Relaxed crystal structures

AgHf2O3(BO3) (P321), relaxed in r2SCAN:
{"group": "P321", "cell": {"a": 5.244, "c": 4.954}, "sites": [["Ag", "1a", 0, 0, 0], ["Hf", "2d", "1/3", "2/3", 0.2395], ["B", "1b", 0, 0, 0.5], ["O", "3e", 0.4187, 0, 0], ["O", "3f", 0.7312, 0, 0.5]]}

AgHf2O3(BO3) (P21/c), relaxed in r2SCAN:
{"group": "P2_1/c", "cell": {"a": 16.873, "b": 5.1, "c": 5.306, "beta": 96.94}, "sites": [["Hf", "4e", 0.0837, 0.0386, 0.1934], ["Hf", "4e", 0.2203, 0.5345, 0.2604], ["O", "4e", 0.0202, 0.3281, 0.3437], ["O", "4e", 0.1378, 0.7596, 0.4632], ["O", "4e", 0.1658, 0.2427, 0.4883], ["O", "4e", 0.278, 0.6245, 0.6457], ["O", "4e", 0.3179, 0.1822, 0.7449], ["B", "4e", 0.3404, 0.4432, 0.7321], ["O", "4e", 0.4146, 0.5262, 0.7994], ["Ag", "4e", 0.4526, -0.034, 0.7641]]}

AgHf2O3(BO3) (P21/m), relaxed in r2SCAN:
{"group": "P2_1/m", "cell": {"a": 9.752, "b": 3.328, "c": 10.553, "beta": 129.9}, "sites": [["Hf", "2e", 0.0605, 0.25, 0.381], ["Hf", "2e", 0.323, 0.25, 0.9998], ["Ag", "2e", 0.6047, 0.25, 0.6463], ["B", "2e", 0.3368, 0.75, 0.721], ["O", "2e", 0.1592, 0.75, 0.5742], ["O", "2e", 0.3787, 0.75, 0.8767], ["O", "2e", 0.4808, 0.75, 0.7325], ["O", "2e", 0.9227, 0.75, 0.2462], ["O", "2e", 0.243, 0.75, 0.0323], ["O", "2e", 0.7463, 0.75, 0.6104]]}

AgHf2O3(BO3) (P-1), relaxed in r2SCAN:
{"group": "P-1", "cell": {"a": 34.104, "b": 5.118, "c": 5.322, "alpha": 90.11, "beta": 88.57, "gamma": 92.81}, "sites": [["Hf", "2i", 0.041, 0.0542, 0.1566], ["Hf", "2i", 0.041, 0.4721, 0.6567], ["Hf", "2i", 0.1079, 0.5758, 0.1573], ["Hf", "2i", 0.1078, 0.9945, 0.6575], ["Hf", "2i", 0.1899, 0.1002, -0.03], ["Hf", "2i", 0.1899, 0.5228, 0.4697], ["Hf", "2i", 0.2572, 0.6166, -0.0255], ["Hf", "2i", 0.2568, 0.0504, 0.4755], ["O", "2i", 0.0099, 0.3284, 0.3386], ["O", "2i", 0.0099, 0.178, 0.8387], ["O", "2i", 0.0668, 0.7782, 0.3941], ["O", "2i", 0.0669, 0.7652, 0.8941], ["O", "2i", 0.082, 0.2705, 0.42], ["O", "2i", 0.082, 0.2827, 0.9201], ["O", "2i", 0.139, 0.7189, 0.4766], ["O", "2i", 0.139, 0.8711, -0.0234], ["O", "2i", 0.1588, 0.3784, 0.1505], ["O", "2i", 0.1588, 0.2246, 0.6506], ["O", "2i", 0.2163, 0.829, 0.2128], ["O", "2i", 0.2164, 0.8115, 0.7124], ["O", "2i", 0.2303, 0.3163, 0.2293], ["O", "2i", 0.2303, 0.3328, 0.7289], ["O", "2i", 0.2845, 0.7195, 0.3325], ["O", "2i", 0.2848, 0.9647, 0.8332], ["O", "2i", 0.3053, 0.2893, 0.423], ["O", "2i", 0.3051, 0.4082, 0.9249], ["B", "2i", 0.3153, 0.5547, 0.3948], ["B", "2i", 0.3159, 0.1502, 0.8997], ["O", "2i", 0.351, 0.6626, 0.4311], ["O", "2i", 0.3517, 0.0674, 0.9282], ["Ag", "2i", 0.3713, 0.1434, 0.4452], ["Ag", "2i", 0.3731, 0.6142, 0.8399], ["Ag", "2i", 0.4179, 0.1633, 0.9532], ["Ag", "2i", 0.414, 0.6182, 0.2911], ["O", "2i", 0.4395, 0.7193, 0.9036], ["O", "2i", 0.4343, 0.0632, 0.3986], ["B", "2i", 0.4684, 0.6306, 0.7561], ["B", "2i", 0.4663, 0.2145, 0.4543], ["O", "2i", 0.4656, 0.3713, 0.6706], ["O", "2i", 0.5007, 0.7912, 0.6994]]}

AgHf2O3(BO3) (Pc), relaxed in r2SCAN:
{"group": "Pc", "cell": {"a": 7.91, "b": 5.016, "c": 5.577, "beta": 88.86}, "sites": [["Hf", "2a", 0.175, 0.7617, 0.165], ["Hf", "2a", 0.4749, 0.2614, 0.2533], ["O", "2a", 0.1311, 0.1095, 0.3265], ["O", "2a", 0.3097, 0.5474, 0.4457], ["O", "2a", 0.3979, 1.0532, 0.5593], ["O", "2a", 0.6268, 0.4306, 0.584], ["O", "2a", 0.6877, 0.9935, 0.7565], ["B", "2a", 0.737, 0.2383, 0.673], ["O", "2a", 0.9091, 0.3034, 0.6822], ["Ag", "2a", 0.9165, 0.7498, 0.6074]]}

AgHf2O3(BO3) (C2/c), relaxed in r2SCAN:
{"group": "C2/c", "cell": {"a": 33.507, "b": 5.084, "c": 5.321, "beta": 87.31}, "sites": [["Hf", "8f", 0.2918, 0.2876, 0.1493], ["Hf", "8f", 0.3604, 0.7824, 0.144], ["O", "8f", 0.2599, 0.5741, 0.3368], ["O", "8f", 0.319, 0.0084, 0.3881], ["O", "8f", 0.333, 0.4925, 0.4022], ["O", "8f", 0.3891, 0.8804, 0.4952], ["O", "8f", 0.4093, 0.4416, 0.5849], ["B", "8f", 0.4204, 0.704, 0.5564], ["O", "8f", 0.457, 0.7952, 0.5882], ["Ag", "8f", 0.4769, 0.2604, 0.5331]]}

AgHf2O3(BO3) (P-1), relaxed in r2SCAN:
{"group": "P-1", "cell": {"a": 36.953, "b": 5.122, "c": 5.341, "alpha": 89.76, "beta": 85.99, "gamma": 89.07}, "sites": [["Hf", "2i", 0.0378, 0.0371, 0.1454], ["Hf", "2i", 0.0379, 0.4551, 0.6453], ["Hf", "2i", 0.0995, 0.5287, 0.127], ["Hf", "2i", 0.0996, 0.9484, 0.6263], ["Hf", "2i", 0.175, 0.018, 0.9195], ["Hf", "2i", 0.1754, 0.4436, 0.4173], ["Hf", "2i", 0.237, 0.5027, -0.0985], ["Hf", "2i", 0.2385, 0.9489, 0.4079], ["O", "2i", 0.009, 0.3222, 0.3381], ["O", "2i", 0.009, 0.1759, 0.838], ["O", "2i", 0.0617, 0.7493, 0.3742], ["O", "2i", 0.0617, 0.7368, 0.8743], ["O", "2i", 0.0757, 0.2359, 0.398], ["O", "2i", 0.0757, 0.2472, 0.898], ["O", "2i", 0.1286, 0.6641, 0.4331], ["O", "2i", 0.1285, 0.8068, -0.0669], ["O", "2i", 0.1463, 0.3066, 0.1105], ["O", "2i", 0.1463, 0.1609, 0.61], ["O", "2i", 0.1997, 0.7338, 0.1465], ["O", "2i", 0.2005, 0.7208, 0.6478], ["O", "2i", 0.2124, 0.2179, 0.1712], ["O", "2i", 0.2123, 0.2324, 0.6702], ["O", "2i", 0.263, 0.6133, 0.2423], ["O", "2i", 0.2653, 0.8243, 0.7409], ["O", "2i", 0.2813, 0.187, 0.3683], ["O", "2i", 0.2794, 0.2499, 0.8752], ["B", "2i", 0.2908, 0.425, 0.2752], ["B", "2i", 0.2894, -0.0072, 0.8569], ["O", "2i", 0.3257, 0.5092, 0.2301], ["O", "2i", 0.3187, 0.8848, -0.0474], ["B", "2i", 0.3392, 0.7499, 0.1213], ["O", "2i", 0.3711, 0.8302, 0.1764], ["Ag", "2i", 0.3748, 0.2507, 0.3424], ["Ag", "2i", 0.4503, 0.3136, 0.1994], ["Ag", "2i", 0.4139, 0.7928, 0.4338], ["Ag", "2i", 0.4762, 0.793, 0.0104], ["O", "2i", 0.4243, 0.3524, 0.5567], ["B", "2i", 0.4474, 0.2112, 0.7031], ["O", "2i", 0.4731, 0.3468, 0.8272], ["O", "2i", 0.4444, -0.0516, 0.725]]}

AgHf2O3(BO3) (Pbca), relaxed in r2SCAN:
{"group": "Pbca", "cell": {"a": 33.603, "b": 5.103, "c": 5.296}, "sites": [["Hf", "8c", 0.0417, 0.0385, 0.1612], ["Hf", "8c", 0.1098, 0.5344, 0.1761], ["O", "8c", 0.0102, 0.3302, 0.3341], ["O", "8c", 0.0686, 0.7595, 0.4106], ["O", "8c", 0.0827, 0.2423, 0.4245], ["O", "8c", 0.1383, 0.6232, 0.5406], ["O", "8c", 0.1587, 0.1813, 0.6231], ["B", "8c", 0.1695, 0.443, 0.6027], ["O", "8c", 0.2063, 0.5298, 0.6397], ["Ag", "8c", 0.2264, 0.9703, 0.5889]]}

LiHf2O3(BO3) (P21/c), relaxed in r2SCAN:
{"group": "P2_1/c", "cell": {"a": 15.737, "b": 5.056, "c": 5.311, "beta": 94.91}, "sites": [["Hf", "4e", 0.0896, 0.0374, 0.1831], ["Hf", "4e", 0.2363, 0.5329, 0.2357], ["O", "4e", 0.0213, 0.3242, 0.3445], ["O", "4e", 0.1474, 0.7586, 0.4464], ["O", "4e", 0.1779, 0.2421, 0.4689], ["O", "4e", 0.296, 0.6211, 0.6139], ["O", "4e", 0.3438, 0.177, 0.7077], ["B", "4e", 0.3646, 0.4453, 0.7048], ["O", "4e", 0.4389, 0.5515, 0.7819], ["Li", "4e", 0.4493, -0.0863, 0.6582]]}

LiHf2O3(BO3) (Pc), relaxed in r2SCAN:
{"group": "Pc", "cell": {"a": 7.577, "b": 5.078, "c": 5.243, "beta": 92.32}, "sites": [["Hf", "2a", 0.175, 0.7992, 0.165], ["Hf", "2a", 0.4789, 0.2802, 0.2127], ["O", "2a", 0.0873, 0.1441, 0.2912], ["O", "2a", 0.3094, 0.5229, 0.4313], ["O", "2a", 0.3785, 0.998, 0.4588], ["O", "2a", 0.6256, 0.3889, 0.5765], ["O", "2a", 0.7125, 0.9444, 0.6802], ["B", "2a", 0.7536, 0.2055, 0.6638], ["O", "2a", 0.9152, 0.3178, 0.7361], ["Li", "2a", 0.8947, 0.6921, 0.6286]]}

NaHf2O3(BO3) (P21/c), relaxed in r2SCAN:
{"group": "P2_1/c", "cell": {"a": 16.677, "b": 5.094, "c": 5.29, "beta": 95.71}, "sites": [["Hf", "4e", 0.0846, 0.0388, 0.1874], ["Hf", "4e", 0.2229, 0.5345, 0.2441], ["O", "4e", 0.0202, 0.3274, 0.3425], ["O", "4e", 0.1399, 0.7599, 0.454], ["O", "4e", 0.1673, 0.2441, 0.4762], ["O", "4e", 0.284, 0.6304, 0.6213], ["O", "4e", 0.32, 0.1859, 0.722], ["B", "4e", 0.3468, 0.4428, 0.6985], ["O", "4e", 0.4234, 0.5124, 0.7422], ["Na", "4e", 0.4404, -0.031, 0.7179]]}

NaHf2O3(BO3) (Pc), relaxed in r2SCAN:
{"group": "Pc", "cell": {"a": 7.894, "b": 4.914, "c": 5.546, "beta": 90.84}, "sites": [["Hf", "2a", 0.175, 0.7633, 0.165], ["Hf", "2a", 0.4809, 0.2613, 0.2694], ["O", "2a", 0.1199, 0.1135, 0.3263], ["O", "2a", 0.3133, 0.548, 0.4524], ["O", "2a", 0.4012, 1.0537, 0.5723], ["O", "2a", 0.6368, 0.4466, 0.591], ["O", "2a", 0.6943, 1.0173, 0.7993], ["B", "2a", 0.7469, 0.2548, 0.6969], ["O", "2a", 0.9177, 0.3253, 0.7075], ["Na", "2a", 0.8883, 0.7708, 0.6187]]}

AgHf2O3(BO3) (Pc), relaxed in r2SCAN:
{"group": "Pc", "cell": {"a": 8.006, "b": 5.023, "c": 5.866, "beta": 85.73}, "sites": [["Hf", "2a", 0.175, 0.7467, 0.165], ["Hf", "2a", 0.5054, 0.2302, 0.3096], ["O", "2a", 0.1169, -0.0106, 0.4208], ["O", "2a", 0.2933, 0.4605, 0.3678], ["O", "2a", 0.4075, 0.0372, 0.6017], ["O", "2a", 0.6304, 0.4498, 0.614], ["O", "2a", 0.7029, 0.0405, 0.8015], ["B", "2a", 0.7494, 0.2773, 0.7009], ["O", "2a", 0.9162, 0.3453, 0.675], ["Ag", "2a", 0.9344, 0.7762, 0.6832]]}

AgHf2O3(BO3) (P21/c), relaxed in r2SCAN:
{"group": "P2_1/c", "cell": {"a": 31.922, "b": 5.208, "c": 5.412, "beta": 91.16}, "sites": [["Hf", "4e", 0.0433, 0.0433, 0.1715], ["Hf", "4e", 0.1135, 0.5428, 0.1911], ["Hf", "4e", 0.2002, 0.0411, 1.0328], ["Hf", "4e", 0.2707, 0.5348, 0.0573], ["O", "4e", 0.0104, 0.3252, 0.3439], ["O", "4e", 0.0702, 0.7577, 0.4125], ["O", "4e", 0.0866, 0.2429, 0.4504], ["O", "4e", 0.1465, 0.675, 0.5193], ["O", "4e", 0.1671, 0.3262, 0.2046], ["O", "4e", 0.2281, 0.7601, 0.2803], ["O", "4e", 0.2425, 0.2412, 0.3059], ["O", "4e", 0.3007, 0.629, 0.4199], ["O", "4e", 0.3202, 0.1975, 0.5274], ["B", "4e", 0.3323, 0.4483, 0.493], ["O", "4e", 0.3709, 0.5403, 0.535], ["B", "4e", 0.4173, 0.504, 0.5337], ["O", "4e", 0.4313, 0.3281, 0.377], ["O", "4e", 0.4376, 0.8343, 0.1843], ["Ag", "4e", 0.3916, 0.9952, 0.5274], ["Ag", "4e", 0.4971, 0.2816, 0.3479]]}

AgHf2O3(BO3) (P21/c), relaxed in r2SCAN:
{"group": "P2_1/c", "cell": {"a": 5.073, "b": 5.232, "c": 35.494, "beta": 97.11}, "sites": [["Ag", "4e", 0.1663, 0.0865, 0.2016], ["Ag", "4e", 0.3065, 0.6762, 0.2559], ["Hf", "4e", 0.0002, 0.1693, 0.9565], ["Hf", "4e", 0.1126, 0.1436, 0.6047], ["Hf", "4e", 0.3599, 0.0792, 0.8811], ["Hf", "4e", 0.4844, 0.2368, 0.5308], ["B", "4e", 0.253, 0.1841, 0.2975], ["B", "4e", 0.4286, 0.6224, 0.8465], ["O", "4e", 0.085, 0.1987, 0.4025], ["O", "4e", 0.1763, 0.1695, 0.8258], ["O", "4e", 0.1843, 0.7223, 0.8605], ["O", "4e", 0.1893, 0.6379, 0.4302], ["O", "4e", 0.2081, 0.2448, 0.7601], ["O", "4e", 0.2255, 0.5013, 0.0535], ["O", "4e", 0.2485, 0.5439, 0.5034], ["O", "4e", 0.3004, 0.09, 0.4781], ["O", "4e", 0.3257, 0.0425, 0.0773], ["O", "4e", 0.3743, 0.1663, 0.1486], ["O", "4e", 0.3821, 0.5454, 0.8066], ["O", "4e", 0.4431, 0.5836, 0.1293]]}

NaHf2O3(BO3) (P21/c), relaxed in r2SCAN:
{"group": "P2_1/c", "cell": {"a": 5.055, "b": 5.223, "c": 35.398, "beta": 97.98}, "sites": [["Na", "4e", 0.1118, 0.1728, 0.1944], ["Na", "4e", 0.2947, 0.6863, 0.2519], ["Hf", "4e", -0.0045, 0.1682, 0.9561], ["Hf", "4e", 0.1236, 0.1447, 0.6046], ["Hf", "4e", 0.3493, 0.0813, 0.879], ["Hf", "4e", 0.4888, 0.2373, 0.531], ["B", "4e", 0.2534, 0.1847, 0.2942], ["B", "4e", 0.4163, 0.6232, 0.8452], ["O", "4e", 0.0756, 0.2005, 0.4015], ["O", "4e", 0.172, 0.1624, 0.8217], ["O", "4e", 0.1697, 0.721, 0.8596], ["O", "4e", 0.18, 0.6404, 0.43], ["O", "4e", 0.2331, 0.2534, 0.7567], ["O", "4e", 0.2344, 0.5032, 0.0541], ["O", "4e", 0.2487, 0.5443, 0.5035], ["O", "4e", 0.2962, 0.0896, 0.4781], ["O", "4e", 0.3369, 0.041, 0.0778], ["O", "4e", 0.3849, 0.167, 0.1489], ["O", "4e", 0.3621, 0.5575, 0.8049], ["O", "4e", 0.4539, 0.5854, 0.131]]}

AgHf2O3(BO3) (P21/c), relaxed in HSE06:
{"group": "P2_1/c", "cell": {"a": 16.93, "b": 5.103, "c": 5.317, "beta": 96.68}, "sites": [["Hf", "4e", 0.0832, 0.0385, 0.1916], ["Hf", "4e", 0.2197, 0.5342, 0.2567], ["O", "4e", 0.0195, 0.3237, 0.3478], ["O", "4e", 0.1379, 0.7594, 0.4603], ["O", "4e", 0.1647, 0.2432, 0.4857], ["O", "4e", 0.2775, 0.6261, 0.6383], ["O", "4e", 0.3162, 0.1854, 0.7406], ["B", "4e", 0.3396, 0.4438, 0.7206], ["O", "4e", 0.4141, 0.5228, 0.777], ["Ag", "4e", 0.4496, -0.0354, 0.7537]]}

AgHf2O3(BO3) (P-1), relaxed in HSE06:
{"group": "P-1", "cell": {"a": 3.917, "b": 5.382, "c": 11.498, "alpha": 79.05, "beta": 88.25, "gamma": 75.19}, "sites": [["Ag", "2i", 0.1323, 0.2221, 0.0376], ["Hf", "2i", 0.1639, 0.2587, 0.4219], ["Hf", "2i", 0.1989, 0.1077, 0.7242], ["B", "2i", 0.5054, 0.5106, 0.1816], ["O", "2i", 0.2123, 0.3869, 0.5816], ["O", "2i", 0.236, 0.53, 0.2617], ["O", "2i", 0.2511, 0.0086, 0.2989], ["O", "2i", 0.2795, 0.8943, 0.5714], ["O", "2i", 0.3329, 0.7274, 0.8473], ["O", "2i", 0.3858, 0.2651, 0.8637]]}
